Relaxed crystal structures

NdNi2Cd20 (Fd-3m), relaxed in r2SCAN:
{"group": "Fd-3m", "origin": 2, "cell": {"a": 15.562}, "sites": [["Nd", "8a", 0.125, 0.125, 0.125], ["Ni", "16d", 0.5, 0.5, 0.5], ["Cd", "16c", 0, 0, 0], ["Cd", "48f", 0.4886, 0.125, 0.125], ["Cd", "96g", 0.0596, 0.0596, 0.3249]]}

NdNi4Al6 (P-6m2), relaxed in r2SCAN:
{"group": "P-6m2", "cell": {"a": 6.894, "c": 3.944}, "sites": [["Nd", "1a", 0, 0, 0], ["Ni", "1c", "1/3", "2/3", 0], ["Ni", "3k", 0.789, 0.211, 0.5], ["Al", "3j", 0.5332, 0.4668, 0], ["Al", "3k", 0.2022, 0.7978, 0.5]]}

Nd3Ni2Al5 (P4/mbm), relaxed in r2SCAN:
{"group": "P4/mbm", "cell": {"a": 9.894, "c": 4.095}, "sites": [["Nd", "2a", 0, 0, 0], ["Nd", "4g", 0.1763, 0.6763, 0], ["Ni", "4g", 0.3804, 0.8804, 0], ["Al", "2c", 0, 0.5, 0.5], ["Al", "8j", 0.0653, 0.2385, 0.5]]}

Nd3Ni2Al5 (Immm), relaxed in r2SCAN:
{"group": "Immm", "cell": {"a": 4.291, "b": 6.39, "c": 15.679}, "sites": [["Nd", "2a", 0, 0, 0], ["Nd", "4i", 0, 0, 0.37], ["Ni", "4j", 0.5, 0, 0.2029], ["Al", "2d", 0.5, 0, 0.5], ["Al", "8l", 0, 0.2051, 0.1925]]}

Tm2Ni2Cd3 (Cmmm), relaxed in r2SCAN:
{"group": "Cmmm", "cell": {"a": 3.843, "b": 20.283, "c": 3.551}, "sites": [["Tm", "4i", 0, 0.1738, 0], ["Ni", "4j", 0, 0.2863, 0.5], ["Cd", "2a", 0, 0, 0], ["Cd", "4j", 0, 0.4211, 0.5]]}

NdNiGe2 (Cmcm), relaxed in r2SCAN:
{"group": "Cmcm", "cell": {"a": 4.234, "b": 16.687, "c": 4.197}, "sites": [["Nd", "4c", 0, 0.1084, 0.25], ["Ni", "4c", 0, 0.3178, 0.25], ["Ge", "4c", 0, 0.4571, 0.25], ["Ge", "4c", 0, 0.7496, 0.25]]}

LaNiCd (Cmcm), relaxed in r2SCAN:
{"group": "Cmcm", "cell": {"a": 3.848, "b": 17.406, "c": 4.028}, "sites": [["La", "4c", 0, 0.0935, 0.25], ["Ni", "4c", 0, 0.4522, 0.25], ["Cd", "4c", 0, 0.2925, 0.25]]}

LaNiCd (P-62m), relaxed in r2SCAN:
{"group": "P-62m", "cell": {"a": 7.574, "c": 3.99}, "sites": [["La", "3g", 0.5849, 0, 0.5], ["Cd", "3f", 0.2382, 0, 0], ["Ni", "2c", "1/3", "2/3", 0], ["Ni", "1b", 0, 0, 0.5]]}

LaNiCd (Cmcm), relaxed in PBEsol:
{"group": "Cmcm", "cell": {"a": 3.794, "b": 17.113, "c": 3.992}, "sites": [["La", "4c", 0, 0.0934, 0.25], ["Ni", "4c", 0, 0.4521, 0.25], ["Cd", "4c", 0, 0.2921, 0.25]]}

LaNiCd (P-62m), relaxed in PBEsol:
{"group": "P-62m", "cell": {"a": 7.435, "c": 3.983}, "sites": [["La", "3g", 0.586, 0, 0.5], ["Cd", "3f", 0.2403, 0, 0], ["Ni", "2c", "1/3", "2/3", 0], ["Ni", "1b", 0, 0, 0.5]]}
